Relaxed point defects in AgCuIn2Te4 (I-42m)

Each is one defect in a periodic cell, named by the atoms that it adds and removes. Nearby atoms may have rearranged, and its site needn't be the most stable one. Unless it was free, the lattice is the bulk crystal's, which may come from another functional.

Ag in place of one Te atom (Ag7Cu6In12Te23, charge +1), relaxed in r2SCAN+rVV10:
48
Lattice="3.166 -9.4981 -6.2911 3.166 9.4981 -6.2911 9.4981 -3.166 6.2911" pbc="T T T"
In 6.33 -3.163 -9.405
Te 4.841 -4.824 -7.704
Te 7.937 -1.523 -7.71
Te 4.809 1.603 -7.695
Cu 6.081 -0.259 -6.585
Cu 6.372 -6.303 -6.278
Ag 3.204 -3.129 -6.251
Ag 3.165 9.477 -6.28
Ag 9.559 -3.208 -6.195
Cu 12.684 -0.038 -6.235
Cu 6.308 6.346 -6.244
Ag 7.681 1.348 -5.204
Te 4.862 -7.832 -4.879
Te 7.85 -4.843 -4.798
Te 14.154 -4.835 -4.839
Te 4.879 -1.487 -4.752
Te 11.168 -1.481 -4.808
Te 4.85 4.837 -4.83
In 9.352 0.201 -3.353
In 6.505 3.01 -3.359
In 6.364 -9.48 -3.177
In 3.204 -6.327 -3.173
In 9.523 -6.35 -3.106
In 12.661 -3.171 -3.101
In 3.18 0.062 -3.091
In 12.67 3.162 -3.104
In 9.471 6.337 -3.094
In 6.402 -3.181 -3.048
Te 8.089 -1.584 -1.486
Te 10.955 1.647 -1.474
Te 4.74 1.75 -1.487
Te 7.938 4.627 -1.487
Te 11.008 -10.998 -1.411
Te 8.005 -8.044 -1.383
Te 4.636 -4.675 -1.375
Te 10.991 -4.654 -1.387
Te 1.693 -1.654 -1.425
Ag 6.386 -6.298 -0.068
Ag 6.333 -0.007 -0.063
Cu 9.46 -3.165 0.028
Cu 9.487 3.188 -0.044
Ag 12.597 0.061 0.108
Te 4.694 -1.656 1.436
Te 7.992 1.673 1.433
Te 11.012 -7.979 1.452
Te 7.967 -4.672 1.486
Te 10.97 -1.681 1.468
In 9.481 0.023 3.157

Ag in place of one Te atom (Ag7Cu6In12Te23, charge -1), relaxed in r2SCAN+rVV10:
48
Lattice="3.166 -9.4981 -6.2911 3.166 9.4981 -6.2911 9.4981 -3.166 6.2911" pbc="T T T"
Ag 6.326 -0.026 -12.522
In 6.305 -3.132 -9.389
In 6.345 3.157 -9.404
Te 4.825 -4.819 -7.675
Te 7.939 -1.551 -7.671
Te 4.799 1.574 -7.64
Cu 6.042 -0.331 -6.596
Cu 6.371 -6.321 -6.264
Ag 9.608 -3.264 -6.18
Ag 3.181 -3.132 -6.218
Cu 12.737 -0.043 -6.244
Ag 7.651 1.357 -5.339
Te 4.848 -7.826 -4.826
Te 14.131 -4.853 -4.824
Te 7.827 -4.837 -4.769
Te 11.297 -1.588 -4.824
Te 4.768 4.991 -4.83
Te 4.864 -1.508 -4.714
In 9.398 0.233 -3.65
In 6.393 2.951 -3.594
In 6.354 -9.498 -3.137
In 9.516 -6.357 -3.093
In 12.693 -3.194 -3.08
In 3.182 0.102 -3.076
In 6.415 -3.168 -2.976
In 12.641 3.164 -3.046
In 9.437 6.292 -3.04
Te 8.12 -1.512 -1.538
Te 10.891 1.631 -1.519
Te 4.728 1.759 -1.461
Te 7.877 4.544 -1.541
Te 11.045 -11.008 -1.439
Te 8.019 -8.053 -1.363
Te 10.983 -4.665 -1.377
Te 1.7 -1.626 -1.429
Te 4.661 -4.716 -1.324
Ag 6.345 -0.002 -0.055
Ag 6.454 -6.297 0.022
Cu 3.184 -3.112 0.026
Cu 9.448 -3.103 -0.026
Cu 9.468 3.19 -0.04
Ag 12.598 0.153 0.069
Te 11.006 -1.656 1.434
Te 7.999 1.676 1.449
Te 11 -7.979 1.503
Te 8.015 -4.619 1.513
Te 4.716 -1.645 1.463
In 9.518 0.016 3.145

Ag in place of one In atom (Ag7Cu6In11Te24, charge -2), relaxed in r2SCAN+rVV10:
48
Lattice="3.166 -9.4981 -6.2911 3.166 9.4981 -6.2911 9.4981 -3.166 6.2911" pbc="T T T"
In 6.334 -3.164 -9.442
Ag 6.325 3.134 -9.426
Te 7.842 -1.483 -7.757
Te 4.842 -4.817 -7.706
Te 4.86 1.514 -7.74
Ag 3.196 -9.493 -6.267
Cu 6.33 -6.364 -6.273
Ag 9.488 -3.15 -6.281
Cu 6.289 -0.019 -6.313
Te 11.187 -1.502 -4.851
Te 7.845 1.47 -4.888
Te 4.831 4.833 -4.872
Te 4.798 -7.798 -4.847
Te 7.81 -4.82 -4.842
Te 14.147 -4.824 -4.842
Te 4.851 -1.529 -4.828
In 6.291 -9.432 -3.232
In 9.519 0.002 -3.152
In 6.349 3.148 -3.19
In 9.468 -6.326 -3.137
In 6.267 -3.227 -3.055
In 12.705 -3.122 -3.075
In 3.178 -0.027 -3.139
Te 7.967 -8 -1.457
Te 4.616 -4.721 -1.457
Te 4.682 1.68 -1.455
Te 11.014 1.688 -1.46
Te 10.98 -10.997 -1.411
Te 10.98 -4.66 -1.446
Te 1.661 -1.677 -1.444
Te 8.01 -1.656 -1.449
Te 7.988 4.667 -1.449
Cu 9.489 -9.449 -0.001
Ag 6.329 -6.285 -0.017
Ag 12.614 -6.336 0.042
Cu 3.198 -3.181 -0.031
Cu 9.499 -3.152 0.015
Ag 6.328 -0.008 0.01
Ag 12.67 -0.033 -0.037
Cu 9.502 3.168 -0.01
Te 4.659 -1.682 1.449
Te 11.027 -8.056 1.456
Te 8.009 -4.664 1.46
Te 10.998 -1.657 1.47
Te 8.003 1.671 1.456
In 9.576 -6.385 3.068
In 6.345 -3.159 3.143
In 9.496 -0.002 3.185

Ag in place of one In atom (Ag7Cu6In11Te24, charge -1, atomic moments summing to 0.8 μB), relaxed in r2SCAN+rVV10:
48
Lattice="3.166 -9.4981 -6.2911 3.166 9.4981 -6.2911 9.4981 -3.166 6.2911" pbc="T T T"
In 6.333 -3.161 -9.451
Ag 6.321 3.137 -9.44
Te 7.827 -1.473 -7.753
Te 4.873 1.516 -7.757
Te 4.844 -4.812 -7.716
Ag 3.2 -9.494 -6.278
Cu 6.318 -6.365 -6.281
Ag 9.48 -3.151 -6.288
Cu 6.282 -0.016 -6.296
Ag 3.183 3.124 -6.321
Te 4.792 -7.794 -4.857
Te 14.153 -4.82 -4.85
Te 11.181 -1.505 -4.853
Te 7.84 1.476 -4.879
Te 4.835 4.831 -4.872
Te 7.809 -4.825 -4.848
Te 4.841 -1.532 -4.829
In 6.285 -9.426 -3.215
In 6.343 3.153 -3.178
In 9.477 -6.322 -3.141
In 6.28 -3.222 -3.065
In 12.704 -3.13 -3.082
In 3.178 -0.018 -3.14
In 9.518 -0.002 -3.148
Te 4.61 -4.715 -1.472
Te 10.978 -10.999 -1.421
Te 7.972 -7.992 -1.448
Te 10.98 -4.655 -1.44
Te 1.677 -1.684 -1.438
Te 8.017 -1.665 -1.442
Te 4.679 1.678 -1.446
Te 11.018 1.675 -1.449
Te 7.99 4.665 -1.442
Cu 9.492 -9.452 0.005
Ag 6.316 -6.287 -0.016
Ag 12.615 -6.339 0.03
Cu 3.212 -3.179 -0.013
Cu 9.497 -3.161 0.031
Ag 6.337 -0.009 0.001
Cu 9.507 3.165 -0.005
Te 11.032 -8.051 1.446
Te 8.006 -4.678 1.459
Te 4.662 -1.664 1.452
Te 10.999 -1.655 1.468
Te 8.003 1.671 1.451
In 9.57 -6.39 3.088
In 6.336 -3.165 3.143
In 9.495 0.003 3.178

Cu in place of one Te atom (Ag6Cu7In12Te23, charge +1), relaxed in r2SCAN+rVV10:
48
Lattice="3.166 -9.4981 -6.2911 3.166 9.4981 -6.2911 9.4981 -3.166 6.2911" pbc="T T T"
In 6.355 -3.191 -9.458
Te 4.858 -4.809 -7.706
Te 7.908 -1.538 -7.744
Te 4.759 1.598 -7.745
Cu 6.114 -0.192 -6.627
Ag 15.811 -3.193 -6.269
Ag 3.234 -3.079 -6.314
Cu 6.332 -6.267 -6.209
Ag 9.577 -3.193 -6.246
Cu 12.701 -0.002 -6.197
Cu 6.303 6.309 -6.182
Te 4.837 -7.834 -4.863
Te 14.132 -4.852 -4.85
Te 7.87 -4.811 -4.803
Te 11.094 -1.408 -4.823
Te 4.89 4.73 -4.807
Te 4.945 -1.381 -4.683
Cu 6.797 0.446 -4.277
In 9.203 0.209 -3.325
In 6.523 2.847 -3.315
In 6.356 -9.477 -3.171
In 3.183 -6.327 -3.173
In 12.621 -3.128 -3.174
In 9.554 -6.338 -3.13
In 12.655 3.128 -3.086
In 9.445 6.32 -3.068
In 6.433 -3.198 -3.011
In 3.117 0.07 -2.982
Te 10.925 1.597 -1.501
Te 7.923 4.571 -1.494
Te 10.98 -11.006 -1.382
Te 8.057 -8.044 -1.432
Te 4.609 -4.648 -1.41
Te 11.005 -4.615 -1.411
Te 1.663 -1.709 -1.369
Te 8.092 -1.635 -1.392
Te 4.68 1.748 -1.379
Ag 6.615 -6.071 -0.337
Cu 9.501 3.16 -0.064
Ag 6.324 -0.014 -0.044
Cu 9.509 -3.182 0.1
Ag 12.586 0.055 0.087
Te 11.053 -7.92 1.44
Te 8.011 1.661 1.431
Te 7.991 -4.658 1.53
Te 4.686 -1.673 1.462
Te 10.988 -1.667 1.517
In 9.458 0.02 3.196

Cu in place of one Te atom (Ag6Cu7In12Te23, charge -1), relaxed in r2SCAN+rVV10:
48
Lattice="3.166 -9.4981 -6.2911 3.166 9.4981 -6.2911 9.4981 -3.166 6.2911" pbc="T T T"
In 6.313 -3.117 -9.416
Te 4.816 -4.788 -7.692
Te 7.942 -1.519 -7.695
Te 4.814 1.58 -7.655
Cu 6.093 -0.272 -6.538
Ag 9.614 -3.269 -6.251
Ag 3.208 9.447 -6.263
Cu 6.317 -6.293 -6.236
Ag 3.187 -3.063 -6.235
Ag 9.404 2.709 -5.72
Cu 7.374 1.228 -5.037
Te 11.255 -1.532 -4.881
Te 4.833 -7.824 -4.81
Te 7.829 -4.811 -4.791
Te 14.119 -4.83 -4.849
Te 4.78 4.963 -4.847
Te 4.907 -1.493 -4.686
In 9.515 0.499 -3.797
In 6.265 2.88 -3.536
In 6.406 -9.466 -3.137
In 3.23 -6.288 -3.068
In 9.524 -6.339 -3.123
In 12.671 -3.138 -3.118
In 3.174 0.1 -3.086
In 9.456 6.274 -3.083
In 6.454 -3.176 -2.925
Te 8.174 -1.392 -1.67
Te 7.865 4.517 -1.602
Te 10.952 1.666 -1.545
Te 11.051 -11.028 -1.447
Te 8.006 -7.96 -1.36
Te 10.972 -4.618 -1.407
Te 1.76 -1.675 -1.429
Te 4.66 1.743 -1.396
Te 4.822 -4.835 -1.222
Cu 9.382 -3.062 -0.095
Ag 6.38 -0.014 -0.091
Cu 9.47 3.194 -0.081
Cu 9.568 -9.5 -0.008
Cu 3.274 -3.199 0.002
Ag 12.595 0.113 0.066
Te 7.95 -4.686 1.415
Te 10.971 -1.68 1.423
Te 4.735 -1.639 1.443
Te 8.009 1.679 1.428
Te 11.046 -7.97 1.489
In 9.512 0.019 3.14
In 9.514 -6.281 3.185

Cu in place of one Te atom (Ag6Cu7In12Te23, charge -3), loosely relaxed in r2SCAN+rVV10:
48
Lattice="3.166 -9.4981 -6.2911 3.166 9.4981 -6.2911 9.4981 -3.166 6.2911" pbc="T T T"
Ag 6.276 -0.083 -12.39
In 6.377 3.185 -9.318
In 9.481 0.084 -9.233
In 6.845 -3.116 -9.149
Te 4.783 -4.866 -7.777
Te 4.677 1.535 -7.771
Te 7.872 -0.862 -7.142
Ag 9.476 -3.147 -6.521
Cu 6.3 -6.352 -6.35
Cu 12.703 -0.045 -6.261
Cu 6.417 6.201 -6.236
Cu 5.831 0.298 -5.866
Ag 9.717 2.968 -5.826
Cu 7.997 1.112 -5.469
Te 7.813 -4.805 -4.924
Te 11.18 -1.593 -4.891
Te 4.916 4.616 -4.926
Te 4.85 -7.826 -4.786
Te 14.191 -5.044 -4.754
Te 4.69 -1.629 -4.707
In 6.335 2.344 -3.946
In 9.781 0.699 -3.79
In 12.716 -3.248 -3.266
In 9.557 -6.292 -3.247
In 6.45 -3.179 -3.02
In 3.083 0.004 -3.041
In 9.342 6.263 -2.98
Te 8.136 -1.392 -1.715
Te 7.709 4.436 -1.705
Te 10.959 -4.603 -1.468
Te 4.688 1.686 -1.529
Te 11.017 -11.081 -1.399
Te 8.155 -7.898 -1.416
Te 10.917 1.803 -1.435
Te 4.871 -4.816 -1.252
Te 1.711 -1.703 -1.289
Ag 12.588 -6.37 -0.088
Cu 9.411 -2.994 -0.149
Ag 6.27 -0.104 -0.094
Ag 12.527 0.094 -0.059
Cu 9.338 3.345 -0.057
Te 10.975 -1.68 1.434
Te 7.983 1.614 1.363
Te 8.045 -4.494 1.525
Te 10.981 -7.991 1.553
Te 4.593 -1.635 1.564
In 9.512 -6.24 3.242
In 9.453 -0.017 3.16

Cu in place of one Te atom (Ag6Cu7In12Te23, charge -4, atomic moments summing to 0.6 μB), loosely relaxed in r2SCAN+rVV10:
48
Lattice="3.166 -9.4981 -6.2911 3.166 9.4981 -6.2911 9.4981 -3.166 6.2911" pbc="T T T"
Ag 6.305 -0.092 -12.394
In 6.401 3.174 -9.292
In 9.468 0.035 -9.207
In 6.836 -3.06 -9.109
Te 4.778 -4.865 -7.78
Te 4.677 1.52 -7.768
Te 7.871 -0.822 -7.043
Ag 9.458 -3.147 -6.531
Cu 6.295 -6.356 -6.345
Cu 12.733 -0.059 -6.276
Cu 6.454 6.19 -6.216
Cu 5.807 0.333 -5.828
Ag 9.714 2.96 -5.743
Cu 7.979 1.166 -5.45
Te 7.804 -4.8 -4.927
Te 11.214 -1.619 -4.919
Te 4.87 4.683 -4.91
Te 4.866 -7.837 -4.774
Te 14.192 -5.043 -4.769
Te 4.63 -1.598 -4.741
In 6.351 2.445 -3.978
In 9.651 0.563 -3.725
In 9.508 -6.328 -3.259
In 12.72 -3.254 -3.274
In 6.382 -3.164 -3.036
In 3.072 0.018 -3.04
In 9.373 6.252 -3.016
Te 8.123 -1.398 -1.722
Te 7.721 4.446 -1.719
Te 10.941 -4.624 -1.509
Te 4.69 1.705 -1.546
Te 10.923 1.778 -1.467
Te 11.042 -11.097 -1.42
Te 8.142 -7.899 -1.384
Te 1.74 -1.713 -1.287
Te 4.897 -4.852 -1.216
Cu 9.422 -2.99 -0.181
Ag 12.548 -6.387 -0.104
Ag 6.291 -0.069 -0.101
Ag 12.545 0.105 -0.065
Cu 9.367 3.328 -0.093
Te 10.982 -1.67 1.418
Te 8.004 1.627 1.359
Te 8.078 -4.483 1.503
Te 4.643 -1.631 1.549
Te 11.003 -8.023 1.564
In 9.464 -0.017 3.141
In 9.522 -6.25 3.227

Cu in place of one In atom (Ag6Cu7In11Te24, charge -2), relaxed in r2SCAN+rVV10:
48
Lattice="3.166 -9.4981 -6.2911 3.166 9.4981 -6.2911 9.4981 -3.166 6.2911" pbc="T T T"
In 6.335 -3.162 -9.441
Cu 6.329 3.133 -9.427
Te 7.845 -1.484 -7.75
Te 4.979 1.606 -7.843
Te 4.832 -4.808 -7.709
Ag 3.219 3.105 -6.373
Ag 9.49 -3.156 -6.28
Cu 6.308 0.033 -6.336
Ag 3.227 -9.443 -6.222
Cu 6.289 -6.363 -6.243
Te 4.857 -1.496 -4.855
Te 7.846 1.496 -4.866
Te 4.826 4.83 -4.872
Te 7.811 -4.827 -4.838
Te 14.158 -4.817 -4.844
Te 11.186 -1.501 -4.843
Te 4.717 -7.692 -4.73
In 6.278 -9.41 -3.23
In 6.326 3.151 -3.162
In 9.487 -6.316 -3.126
In 6.226 -3.245 -3.07
In 12.745 -3.094 -3.066
In 3.172 -0.025 -3.149
In 9.499 -0.011 -3.143
Te 4.497 -4.798 -1.569
Te 1.631 -1.654 -1.451
Te 11.016 1.668 -1.458
Te 10.987 -10.996 -1.414
Te 7.995 -8.004 -1.441
Te 11.023 -4.66 -1.433
Te 7.984 -1.687 -1.447
Te 4.649 1.673 -1.43
Te 7.998 4.666 -1.446
Ag 6.279 -6.268 -0.085
Cu 3.169 -3.203 -0.084
Cu 9.532 -9.434 0.048
Cu 9.5 -3.174 0.014
Ag 6.319 -0.017 0.018
Cu 9.518 3.163 -0.007
Ag 12.601 -6.37 0.096
Te 7.999 -4.702 1.437
Te 4.625 -1.697 1.431
Te 11.007 -1.654 1.441
Te 8.003 1.67 1.452
Te 11.133 -8.157 1.571
In 9.587 -6.42 3.058
In 6.348 -3.159 3.127
In 9.506 -0.004 3.174

Cu in place of one In atom (Ag6Cu7In11Te24, charge -1, atomic moments summing to 0.8 μB), relaxed in r2SCAN+rVV10:
48
Lattice="3.166 -9.4981 -6.2911 3.166 9.4981 -6.2911 9.4981 -3.166 6.2911" pbc="T T T"
In 6.333 -3.162 -9.45
Cu 6.322 3.134 -9.435
Te 4.985 1.606 -7.856
Te 4.83 -4.801 -7.717
Te 7.83 -1.472 -7.747
Ag 3.223 3.095 -6.367
Cu 6.278 -6.36 -6.252
Ag 9.483 -3.155 -6.285
Cu 6.305 0.042 -6.316
Ag 3.23 -9.448 -6.238
Te 14.165 -4.813 -4.853
Te 4.849 -1.496 -4.855
Te 7.844 1.507 -4.856
Te 4.83 4.826 -4.876
Te 7.812 -4.83 -4.842
Te 11.18 -1.503 -4.845
Te 4.71 -7.688 -4.745
In 6.276 -9.404 -3.212
In 9.498 -6.311 -3.129
In 6.238 -3.239 -3.081
In 12.74 -3.104 -3.077
In 3.172 -0.016 -3.147
In 9.495 -0.016 -3.141
In 6.317 3.157 -3.149
Te 4.497 -4.796 -1.581
Te 11.02 1.658 -1.453
Te 10.988 -11.001 -1.428
Te 8 -7.993 -1.433
Te 11.021 -4.652 -1.426
Te 1.653 -1.666 -1.442
Te 7.988 -1.696 -1.442
Te 4.647 1.671 -1.418
Te 8 4.662 -1.436
Ag 6.274 -6.269 -0.082
Cu 3.194 -3.202 -0.064
Cu 9.532 -9.449 0.041
Cu 9.493 -3.182 0.028
Ag 6.327 -0.019 0.01
Cu 9.524 3.158 -0.001
Ag 12.598 -6.369 0.088
Te 7.997 -4.712 1.44
Te 4.63 -1.678 1.438
Te 11.007 -1.657 1.439
Te 8.003 1.669 1.448
Te 11.13 -8.157 1.554
In 9.584 -6.421 3.076
In 6.339 -3.168 3.13
In 9.507 0.001 3.167

In in place of one Te atom (Ag6Cu6In13Te23, charge +3), relaxed in r2SCAN+rVV10:
48
Lattice="3.166 -9.4981 -6.2911 3.166 9.4981 -6.2911 9.4981 -3.166 6.2911" pbc="T T T"
In 6.291 -3.128 -9.394
Te 4.846 -4.824 -7.706
Te 7.947 -1.526 -7.717
Te 4.818 1.612 -7.714
Cu 6.162 -0.178 -6.553
Cu 6.357 -6.3 -6.264
Ag 3.246 -3.096 -6.261
Cu 6.289 6.351 -6.26
Ag 9.547 -3.198 -6.187
In 7.742 1.412 -5.082
Te 4.856 -7.846 -4.898
Te 14.159 -4.831 -4.865
Te 11.283 -1.553 -4.854
Te 4.752 4.901 -4.879
Te 7.856 -4.851 -4.804
Te 4.93 -1.436 -4.761
In 6.356 -9.481 -3.194
In 3.202 -6.332 -3.207
In 9.565 -0.031 -3.247
In 6.279 3.213 -3.242
In 9.528 -6.353 -3.106
In 6.402 -3.195 -3.066
In 12.692 -3.222 -3.082
In 3.151 0.064 -3.126
In 12.685 3.149 -3.12
In 9.463 6.352 -3.095
Te 10.955 1.669 -1.457
Te 7.951 4.63 -1.456
Te 11.022 -10.994 -1.431
Te 8.011 -8.07 -1.395
Te 4.607 -4.664 -1.397
Te 10.988 -4.662 -1.379
Te 1.688 -1.646 -1.449
Te 8.049 -1.611 -1.441
Te 4.694 1.713 -1.449
Ag 6.391 -6.287 -0.153
Cu 9.56 -9.51 0.037
Cu 9.432 -3.206 0.034
Ag 6.309 -0.018 -0.026
Cu 9.474 3.173 -0.007
Ag 12.66 6.308 -0.011
Ag 12.582 0.022 0.074
Te 11.042 -7.95 1.425
Te 4.673 -1.675 1.429
Te 10.944 -1.689 1.439
Te 7.976 1.658 1.433
Te 7.93 -4.706 1.484
In 9.49 0.027 3.145

In in place of one Te atom (Ag6Cu6In13Te23, charge -1), relaxed in r2SCAN+rVV10:
48
Lattice="3.166 -9.4981 -6.2911 3.166 9.4981 -6.2911 9.4981 -3.166 6.2911" pbc="T T T"
In 6.323 -3.223 -9.494
In 9.492 -0.026 -9.456
In 6.298 3.17 -9.448
Te 7.88 -1.611 -7.787
Te 4.703 1.563 -7.785
Te 4.808 -4.798 -7.698
Cu 6.211 -0.107 -6.705
Cu 6.31 -6.295 -6.26
Ag 3.185 9.468 -6.276
Ag 3.283 -3.012 -6.207
Cu 12.733 -0.034 -6.213
Cu 6.273 6.328 -6.22
Ag 9.539 -3.146 -6.146
Ag 3.139 3.172 -6.123
In 7.804 1.467 -5.382
Te 4.823 -7.823 -4.827
Te 7.812 -4.825 -4.792
Te 14.153 -4.848 -4.847
Te 11.172 -1.444 -4.773
Te 5.005 -1.311 -4.792
Te 4.864 4.789 -4.761
In 9.308 0.256 -3.283
In 6.545 2.902 -3.267
In 12.613 -3.181 -3.2
In 9.541 -6.341 -3.144
In 6.403 -3.095 -3.064
In 3.2 0.067 -3.06
In 12.637 3.105 -3.066
In 9.427 6.283 -3.051
Te 8.081 -8.089 -1.466
Te 4.607 -4.603 -1.464
Te 11.012 -11.021 -1.423
Te 10.987 -4.657 -1.403
Te 1.688 -1.676 -1.445
Te 8.079 -1.634 -1.393
Te 11.009 1.618 -1.372
Te 4.671 1.73 -1.374
Te 7.919 4.653 -1.383
Ag 6.465 -6.23 -0.339
Ag 6.324 -0.014 -0.023
Cu 9.503 3.182 -0.031
Cu 9.407 -3.249 0.077
Te 11.041 -7.917 1.423
Te 8.022 1.66 1.424
Te 7.905 -4.764 1.517
Te 4.682 -1.69 1.454
Te 10.953 -1.736 1.486
In 9.495 0.001 3.169

In in place of one Te atom (Ag6Cu6In13Te23, charge -3), relaxed in r2SCAN+rVV10:
48
Lattice="3.166 -9.4981 -6.2911 3.166 9.4981 -6.2911 9.4981 -3.166 6.2911" pbc="T T T"
Ag 6.336 0.018 -12.527
In 6.354 -3.248 -9.533
In 9.466 -0.025 -9.365
In 6.316 3.156 -9.373
Te 7.78 -1.604 -7.754
Te 4.82 -4.83 -7.737
Te 4.753 1.468 -7.749
Cu 6.185 -0.151 -6.494
Cu 6.339 -6.296 -6.263
Ag 3.185 -3.117 -6.298
Ag 9.529 -3.131 -6.189
Ag 3.204 3.213 -6.225
Cu 6.333 6.378 -6.217
In 7.807 1.422 -5.429
Te 4.854 -7.805 -4.799
Te 7.816 -4.805 -4.81
Te 14.156 -4.829 -4.822
Te 4.815 -1.447 -4.825
Te 11.149 -1.419 -4.81
Te 4.922 4.795 -4.801
In 9.197 0.229 -3.328
In 6.668 2.895 -3.347
In 9.501 -6.45 -3.206
In 12.567 -3.144 -3.192
In 6.319 -3.136 -3.119
In 3.195 0.05 -3.076
In 9.459 6.31 -3.052
In 12.639 3.111 -3.046
Te 10.952 -4.709 -1.471
Te 11.014 -10.967 -1.419
Te 7.961 -7.975 -1.375
Te 4.666 -4.626 -1.397
Te 8.025 -1.705 -1.427
Te 1.678 -1.643 -1.406
Te 10.977 1.598 -1.419
Te 4.68 1.741 -1.429
Te 7.952 4.669 -1.39
Ag 6.352 0.021 -0.058
Cu 9.563 3.214 -0.053
Cu 9.521 -9.469 0.037
Ag 6.386 -6.217 0.024
Cu 9.497 -3.205 0.024
Te 11.039 -1.699 1.439
Te 8.115 1.631 1.372
Te 11.027 -7.963 1.48
Te 8.034 -4.641 1.548
Te 4.705 -1.619 1.493
In 9.528 -0.029 3.119

In in place of one Te atom (Ag6Cu6In13Te23, charge +2, atomic moments summing to 0.7 μB), relaxed in r2SCAN+rVV10:
48
Lattice="3.166 -9.4981 -6.2911 3.166 9.4981 -6.2911 9.4981 -3.166 6.2911" pbc="T T T"
In 6.289 -3.128 -9.39
Te 4.848 -4.83 -7.696
Te 7.952 -1.529 -7.711
Te 4.814 1.604 -7.706
Cu 6.174 -0.172 -6.558
Cu 6.371 -6.312 -6.268
Ag 3.257 -3.093 -6.254
Cu 6.299 6.37 -6.275
Ag 9.557 -3.205 -6.175
In 7.738 1.413 -5.022
Te 4.854 -7.845 -4.892
Te 14.145 -4.848 -4.861
Te 11.313 -1.568 -4.853
Te 4.732 4.94 -4.888
Te 7.852 -4.85 -4.793
Te 4.941 -1.428 -4.757
In 9.542 -0.047 -3.313
In 6.263 3.208 -3.312
In 6.358 -9.484 -3.19
In 3.194 -6.34 -3.2
In 9.529 -6.351 -3.096
In 6.402 -3.191 -3.052
In 12.696 -3.228 -3.082
In 3.158 0.071 -3.122
In 12.668 3.144 -3.104
In 9.458 6.341 -3.084
Te 1.684 -1.638 -1.459
Te 10.927 1.649 -1.481
Te 4.707 1.716 -1.457
Te 7.921 4.622 -1.48
Te 11.027 -10.999 -1.434
Te 8.014 -8.074 -1.392
Te 4.605 -4.671 -1.397
Te 10.991 -4.664 -1.369
Te 8.051 -1.612 -1.437
Ag 6.397 -6.286 -0.158
Cu 9.581 -9.501 0.041
Cu 9.43 -3.2 0.035
Ag 6.315 -0.007 -0.017
Cu 9.459 3.175 -0.032
Ag 12.657 6.302 0.004
Ag 12.575 0.045 0.062
Te 11.045 -7.94 1.44
Te 4.682 -1.673 1.43
Te 10.954 -1.684 1.441
Te 7.982 1.666 1.44
Te 7.93 -4.707 1.489
In 9.498 0.024 3.148

In in place of one Te atom (Ag6Cu6In13Te23, charge -2, atomic moments summing to 0.5 μB), relaxed in r2SCAN+rVV10:
48
Lattice="3.166 -9.4981 -6.2911 3.166 9.4981 -6.2911 9.4981 -3.166 6.2911" pbc="T T T"
Ag 6.339 0.004 -12.544
In 6.348 -3.233 -9.521
In 9.478 -0.017 -9.403
In 6.308 3.164 -9.407
Te 7.822 -1.6 -7.767
Te 4.74 1.503 -7.769
Te 4.82 -4.808 -7.723
Cu 6.207 -0.121 -6.564
Cu 6.326 -6.29 -6.264
Ag 3.217 -3.092 -6.247
Ag 9.531 -3.147 -6.19
Cu 12.686 -0.008 -6.23
Ag 3.179 3.192 -6.202
Cu 6.307 6.363 -6.215
In 7.829 1.454 -5.403
Te 4.839 -7.809 -4.814
Te 7.82 -4.817 -4.799
Te 14.155 -4.85 -4.849
Te 11.154 -1.453 -4.788
Te 4.895 -1.402 -4.812
Te 4.892 4.79 -4.792
In 9.241 0.226 -3.309
In 6.599 2.892 -3.32
In 9.533 -6.378 -3.169
In 12.605 -3.172 -3.203
In 6.361 -3.117 -3.087
In 3.203 0.054 -3.068
In 9.448 6.294 -3.051
In 12.632 3.112 -3.05
Te 11.005 -10.988 -1.418
Te 8.032 -8.018 -1.429
Te 10.978 -4.677 -1.428
Te 4.631 -4.609 -1.431
Te 1.68 -1.656 -1.421
Te 8.046 -1.672 -1.404
Te 10.984 1.597 -1.405
Te 4.675 1.737 -1.401
Te 7.936 4.651 -1.398
Ag 6.423 -6.218 -0.151
Ag 6.33 0.004 -0.038
Cu 9.525 3.183 -0.049
Cu 9.472 -3.201 0.055
Te 8.057 1.648 1.403
Te 11.016 -7.954 1.461
Te 7.986 -4.689 1.528
Te 4.692 -1.651 1.483
Te 11.009 -1.701 1.466
In 9.51 -0.01 3.149

In in place of one Ag atom (Ag5Cu6In13Te24, charge +2), loosely relaxed in r2SCAN+rVV10:
48
Lattice="3.166 -9.4981 -6.2911 3.166 9.4981 -6.2911 9.4981 -3.166 6.2911" pbc="T T T"
In 6.336 -0.002 -12.569
In 6.427 -3.203 -9.4
In 9.549 -0.075 -9.384
In 6.254 3.21 -9.38
Te 4.83 -4.802 -7.727
Te 7.815 -1.478 -7.692
Te 4.838 1.483 -7.702
Cu 6.333 -6.325 -6.35
Ag 9.457 -3.179 -6.273
Cu 6.318 -0.002 -6.242
Cu 12.651 0.003 -6.249
Cu 6.327 6.332 -6.241
Te 7.789 -4.857 -4.851
Te 11.136 -1.507 -4.866
Te 7.838 1.504 -4.863
Te 4.836 4.803 -4.859
Te 4.865 -7.798 -4.809
Te 14.129 -4.871 -4.818
Te 4.819 -1.516 -4.842
In 9.493 -6.33 -3.167
In 9.469 -0.007 -3.153
In 3.22 0.08 -3.194
In 6.351 3.148 -3.15
In 12.574 3.12 -3.188
In 9.463 6.237 -3.188
In 6.328 -3.167 -3.137
In 12.612 -3.092 -3.109
Te 10.974 -10.974 -1.478
Te 11.007 -4.687 -1.459
Te 1.69 -1.688 -1.482
Te 8.019 -8.001 -1.438
Te 4.647 -4.649 -1.425
Te 7.994 -1.67 -1.444
Te 10.993 1.633 -1.436
Te 4.687 1.665 -1.424
Te 7.969 4.675 -1.421
Cu 9.504 -3.182 -0.062
Cu 9.495 3.161 -0.058
Ag 6.329 -6.334 -0.009
Ag 12.661 -6.319 0.001
Ag 6.366 0.006 -0.003
Ag 12.66 -0.017 0.002
Te 10.996 -7.983 1.427
Te 8.011 -4.662 1.393
Te 4.696 -1.663 1.43
Te 10.979 -1.692 1.403
Te 8.021 1.683 1.43
In 9.578 0.041 3.092
